Relaxed structures: amorphous Co74P18Nb8

A learned potential made each cell by melting and quenching, and DFT then relaxed it at 0 K.

A cell of the glass, with its volume free (74 Co, 8 Nb and 18 P atoms), relaxed in r2SCAN:
100
Lattice="10.4438 0 0 0 10.4438 0 0 0 10.4438" pbc="T T T"
P 7.666 6.279 0.008
Co 8.1 1.603 0.069
Co 3.954 5.242 0.139
Nb 0.076 2.836 0.179
Co 8.183 4.15 0.322
Co 10.28 10.394 0.43
P 1.943 0.799 0.548
Co 5.524 9.444 0.464
P 0.336 5.942 0.601
Co 2.467 6.994 0.709
Co 6.287 2.769 1.002
Co 4.222 1.172 1.111
Co 3.146 9.491 1.328
Co 1.987 4.526 1.441
Co 6.098 5.385 1.402
Co 7.166 7.909 1.407
Co 0.686 8.298 1.549
Co 4.169 3.507 1.566
Co 4.694 7.451 1.795
P 9.021 9.162 1.81
Co 7.117 0.256 1.877
Co 9.954 4.592 2.108
Co 2.196 2.278 2.265
Co 8.299 2.541 2.299
P 7.853 4.625 2.621
Co 1.324 10.362 2.593
P 0.054 2.481 2.709
Co 9.183 6.999 2.67
Co 3.777 5.523 2.813
Co 1.186 6.267 2.777
P 5.479 1.546 2.855
Co 9.444 0.529 3.042
Co 2.597 8.113 3.082
Co 5.761 3.765 3.274
Nb 5.353 9.416 3.295
Co 3.448 0.536 3.617
Nb 6.655 6.512 3.632
Co 7.795 9.081 3.658
Co 0.048 8.803 3.845
P 3.263 3.533 3.889
Co 1.08 4.026 4.017
Co 7.304 1.246 4.113
P 4.28 7.264 4.251
Co 9.114 5.181 4.46
Nb 1.26 1.357 4.711
Co 9.287 2.55 4.679
P 0.21 6.695 4.662
Co 2.373 6.215 4.877
Co 7.206 3.845 5.007
Co 2.181 9.295 5.023
Co 8.686 7.583 5.214
Nb 4.911 2.04 5.316
Nb 4.778 5.063 5.51
Nb 9.152 10.293 5.518
Co 6.043 7.873 5.629
Co 4.353 9.767 5.74
Co 6.558 10.264 5.783
P 0.391 3.367 6.051
Co 2.619 3.476 6.069
Co 7.325 5.878 6.2
Co 0.563 8.118 6.333
Co 7.497 1.993 6.407
Co 3.784 7.542 6.433
Co 0.561 5.472 6.529
Co 2.871 0.796 6.578
Co 8.86 4.161 6.74
P 0.912 10.272 6.815
P 7.743 8.686 6.886
P 2.627 5.679 7.038
Co 9.951 1.646 7.053
Co 6.209 3.728 7.342
Co 9.261 6.835 7.48
Co 5.316 1.083 7.566
Co 5.556 6.2 7.735
Co 2.579 9.036 7.771
P 3.399 2.304 7.919
Co 7.724 0.29 8.018
Nb 5.399 8.982 8.068
Co 1.214 3.378 8.163
Co 3.897 4.369 8.245
Co 9.884 9.222 8.427
Co 7.684 5.318 8.481
Co 8.304 2.977 8.642
Co 0.916 7.124 8.562
Co 3.377 6.801 8.723
Co 1.321 0.859 8.788
Co 7.555 7.802 8.826
Co 9.953 5.003 8.984
P 9.557 0.983 9.067
Co 3.657 0.227 9.352
Co 4.971 2.479 9.528
Co 1.819 5.105 9.554
P 6.178 0.653 9.673
Co 5.957 4.475 9.671
Co 1.517 8.971 9.895
Co 5.561 7 10.015
P 3.808 8.447 10.001
Co 2.698 2.777 10.128
Co 9.552 7.674 10.303
Co 7.969 9.672 10.254

A cell of the glass, with its volume free (74 Co, 8 Nb and 18 P atoms), relaxed in r2SCAN:
100
Lattice="10.4433 0 0 0 10.4433 0 0 0 10.4433" pbc="T T T"
Co 7.709 9.101 0.116
Co 3.719 1.228 0.242
Co 0.27 1.515 0.246
Co 4.766 5.956 0.23
Co 9.379 7.341 0.225
Co 2.357 5.646 0.266
Co 6.077 0.388 0.475
Co 6.997 6.718 0.495
P 3.358 9.426 0.47
Co 2.221 2.989 0.803
Co 1.436 8.104 0.851
Co 8.433 4.821 1.013
P 0.179 3.682 1.093
Co 4.449 3.678 1.071
Co 6.694 2.645 1.17
Co 0.176 5.874 1.486
Co 8.887 2.5 1.705
Co 3.81 7.692 1.699
Co 1.333 10.388 1.741
Nb 8.876 0.151 1.93
Co 6.279 4.982 2.003
P 7.849 8.147 2.025
P 5.149 1.28 2.274
Co 6.13 9.448 2.331
P 2.08 6.533 2.411
Co 10.048 8.225 2.531
Co 3.705 10.147 2.579
Co 3.171 2.149 2.703
Co 1.817 4.34 2.741
Co 4.1 5.447 2.736
Co 0.677 2.048 2.765
Co 8.489 6.252 2.969
Co 6.066 7.04 3.038
Co 9.88 4.234 3.171
Co 7.073 1.302 3.337
Co 7.638 3.712 3.325
Co 1.924 8.555 3.308
Co 5.34 3.2 3.354
P 4.513 8.394 3.614
Co 0.39 6.336 3.879
Co 10.37 10.123 3.894
Co 2.018 0.476 4.106
Co 7.995 9.362 4.059
P 3.372 3.942 4.239
Co 9.256 1.996 4.286
Co 5.64 10.142 4.646
P 7.325 7.195 4.812
Nb 2.844 6.466 4.965
Co 0.868 4.015 5.146
Nb 5.679 5.097 5.063
Co 9.427 7.835 5.109
Co 3.351 9.324 5.162
Nb 3.935 1.671 5.281
Nb 8.78 5.053 5.34
P 7.62 0.67 5.387
P 0.783 1.745 5.377
Co 7.03 2.819 5.409
Co 5.288 7.684 5.545
Co 1.095 8.687 5.565
Co 9.678 0.032 6.128
P 0.576 6.215 6.059
Co 3.513 4.227 6.46
Co 7.326 9.085 6.508
Co 9.49 2.688 6.58
Co 1.966 0.409 6.68
P 4.813 9.582 6.731
Co 5.875 0.977 6.801
P 5.409 3.211 6.921
Co 7.174 6.545 6.862
Co 1.506 2.97 7.231
P 3.943 6.387 7.199
Co 9.531 7.235 7.415
Co 2.784 8.459 7.403
Co 7.554 3.989 7.46
Co 10.115 4.71 7.506
Co 8.079 1.235 7.636
P 0.603 9.408 7.65
Co 3.753 1.903 7.812
Co 1.891 5.835 7.941
Co 5.367 7.867 8.024
Co 5.608 5.245 8.053
Co 10.424 1.159 8.339
Co 8.978 9.46 8.411
Co 6.593 10.022 8.7
P 7.456 7.807 8.762
Co 4.257 10.102 8.811
Co 8.226 5.759 8.998
Nb 3.596 4.065 9.086
Co 0.853 7.796 9.06
P 2.063 1.869 9.194
Nb 5.997 2.177 9.163
Co 0.923 3.836 9.418
Co 1.898 10.106 9.428
Nb 8.89 3.257 9.465
P 10.433 5.812 9.451
Co 3.306 7.494 9.504
Co 8.329 0.893 9.961
Co 6.478 4.481 10.06
Co 5.403 8.409 10.385
Co 10.159 9.63 10.431

A cell of the glass, with its volume free (74 Co, 8 Nb and 18 P atoms), relaxed in r2SCAN:
100
Lattice="10.4402 0 0 0 10.4402 0 0 0 10.4402" pbc="T T T"
Nb 3.113 1.717 0.138
Co 1.706 4.381 0.195
Co 8.201 2.903 0.359
Co 6.355 9.064 0.373
Co 8.786 8.74 0.469
Co 9.607 4.936 0.565
Co 5.608 2.783 0.801
Co 5.445 6.598 0.846
Co 2.725 8.198 0.751
Co 0.742 9.689 0.871
P 7.095 1.056 1.003
Co 4.136 4.545 1.415
Co 5.048 0.471 1.462
Co 9.305 0.77 1.697
Co 1.289 1.35 1.793
Nb 7.205 4.853 1.786
Co 10.142 3.131 2.137
P 1.969 3.417 2.067
Co 9.463 6.945 2.098
Co 1.059 5.527 2.241
Co 7.189 7.52 2.191
Co 4.922 8.404 2.183
Co 2.817 10.013 2.222
Co 3.307 6.608 2.308
P 9.666 9.117 2.442
Co 3.64 2.116 2.637
Co 7.55 2.419 2.715
Co 1.256 7.973 2.679
P 5.354 3.49 3.005
P 9.462 4.952 3.015
Nb 7.213 9.973 2.966
Co 5.353 5.849 3.392
P 4.732 10.139 3.482
Co 3.106 4.5 3.583
Co 0.622 10.337 3.645
P 9.631 1.674 3.693
Co 1.509 2.386 4.036
Co 5.644 1.548 4.065
Co 7.873 6.076 4.083
P 2.028 6.237 4.299
Co 6.26 7.876 4.343
Co 8.941 8.275 4.297
Co 3.07 0.563 4.503
Nb 3.651 8.126 4.462
Co 10.349 6.038 4.677
Co 9.506 3.645 4.804
Co 6.497 3.919 4.808
Co 7.89 1.592 4.989
Co 3.935 2.904 5.005
Co 1.045 8.27 5.121
P 7.859 9.913 5.336
Co 5.609 9.848 5.559
Co 4.23 5.277 5.674
P 1.342 10.295 5.75
Co 10.408 1.505 5.778
P 6.297 6.078 5.759
Nb 1.502 4.135 5.918
P 9.722 7.425 6.228
Co 2.511 1.768 6.404
P 7.926 3.185 6.407
Co 8.401 5.427 6.391
Co 2.591 6.795 6.533
Co 7.545 8.053 6.468
Nb 5.575 1.698 6.637
Co 4.939 7.678 6.62
Co 9.713 9.621 6.59
Co 3.136 9.453 6.715
Co 7.49 0.229 7.343
Co 3.806 3.593 7.3
Co 6.219 4.311 7.269
Co 0.168 5.79 7.32
Co 9.865 3.304 7.405
Co 1.02 8.231 7.663
Co 1.184 0.487 7.889
P 9.48 1.116 7.884
Co 5.241 9.589 7.973
Co 4.498 5.814 8.104
Co 6.814 6.499 8.139
Co 3.691 1.041 8.222
Co 1.862 2.877 8.446
Co 2.218 5.356 8.369
Co 9.106 7.35 8.428
Co 7.61 2.505 8.466
Co 3.182 7.822 8.65
Co 8.434 4.879 8.842
Co 7.411 8.854 8.805
P 5.424 2.849 8.884
P 0.232 4.468 9.067
Co 10.036 9.511 9.135
P 5.302 7.668 9.327
P 1.912 9.526 9.39
Co 5.94 0.832 9.491
Co 3.787 3.988 9.605
Co 8.332 0.505 9.765
Co 6.232 4.749 9.817
Nb 0.034 2.038 10.051
Nb 0.635 7.007 10.13
Co 4.025 9.801 10.072
Co 3.354 6.16 10.326
Co 7.869 6.625 10.419

A cell of the glass, with its volume free (74 Co, 8 Nb and 18 P atoms), relaxed in r2SCAN:
100
Lattice="10.4633 0 0 0 10.4633 0 0 0 10.4633" pbc="T T T"
Co 0.829 4.239 0.022
Co 7.804 7.642 0.031
Co 5.203 3.345 0.148
P 0.818 9.379 0.324
P 4.22 8.679 0.382
Co 0.584 1.779 0.635
Co 7.616 3.648 0.555
Co 8.603 1.224 0.669
Co 2.797 10.241 0.695
P 4.382 5.485 0.816
Co 2.239 6.031 0.844
Co 9.231 9.401 0.938
Nb 6.554 9.739 1.125
Nb 10.243 6.777 1.179
P 6.475 1.87 1.255
Co 4.528 1.172 1.523
Co 7.803 5.802 1.466
Co 3.17 3.747 1.606
Co 5.684 7.266 1.564
P 2.489 1.613 1.786
Co 2.174 8.202 1.814
Co 9.659 3.864 1.887
P 1.19 4.675 2.285
Co 0.897 0.014 2.366
Co 5.683 4.377 2.362
Co 8.067 7.969 2.46
P 9.856 1.633 2.598
Co 4.309 9.195 2.579
Co 3.661 6.05 2.787
Co 7.824 2.238 2.855
Co 10.406 8.46 3.033
Co 8.505 10.367 2.99
Co 1.237 2.559 3.218
P 7.781 4.443 3.185
Co 5.958 0.716 3.308
Co 1.386 6.58 3.379
Co 4.185 2.708 3.564
Co 9.305 6.17 3.618
Co 3.202 0.53 3.69
Co 6.822 6.419 3.752
P 4.876 7.401 3.849
Co 6.471 9.009 3.943
Co 2.12 8.925 4.026
Co 2.552 4.401 4.194
Co 6.292 2.898 4.4
Co 9.37 3.581 4.397
Co 8.778 8.737 4.627
Co 4.901 5.026 4.75
Nb 0.179 0.035 4.948
P 2.541 2.135 5.108
Co 3.016 6.667 5.082
Co 4.27 9.065 5.156
Co 7.62 0.515 5.273
Co 5.159 0.822 5.448
Co 7.304 4.774 5.418
Co 0.334 7.796 5.381
Nb 0.453 5.351 5.48
P 9.219 1.981 5.826
Co 0.794 3.057 5.818
Co 8.442 6.855 5.86
Co 4.443 3.011 5.966
Co 5.687 7.18 6.049
P 7.095 8.87 6.115
Co 2.623 0.2 6.198
P 2.365 8.488 6.183
Co 2.921 4.717 6.494
Co 6.665 2.51 6.678
Co 9.09 3.873 7.037
Co 9.017 9.532 7.099
Co 5.424 4.833 7.169
Co 0.345 1.178 7.33
P 4.267 0.786 7.543
Co 2.582 2.451 7.468
P 7.554 5.493 7.469
Co 10.057 6.723 7.496
Co 0.734 9.061 7.471
Co 6.341 10.392 7.487
Co 2.22 6.778 7.565
Co 8.362 1.304 7.754
Co 3.918 8.908 7.772
Co 0.872 4.483 7.953
P 4.446 6.721 7.973
Co 7.723 7.641 8.058
Co 4.911 2.698 8.396
Co 7.157 3.62 8.688
Nb 2.101 0.143 8.837
P 1.141 2.574 9.077
Nb 3.284 4.659 9.128
Co 9.982 0.218 9.326
Co 9.903 8.15 9.348
Co 5.753 8.36 9.333
Co 7.827 9.774 9.325
Co 9.42 2.733 9.4
P 1.057 6.241 9.385
Co 6.837 1.499 9.534
Nb 9.071 5.346 9.527
Co 4.798 0.202 9.62
Nb 6.168 5.771 9.665
Co 2.294 8.116 9.716
Co 3.078 2.119 10.097
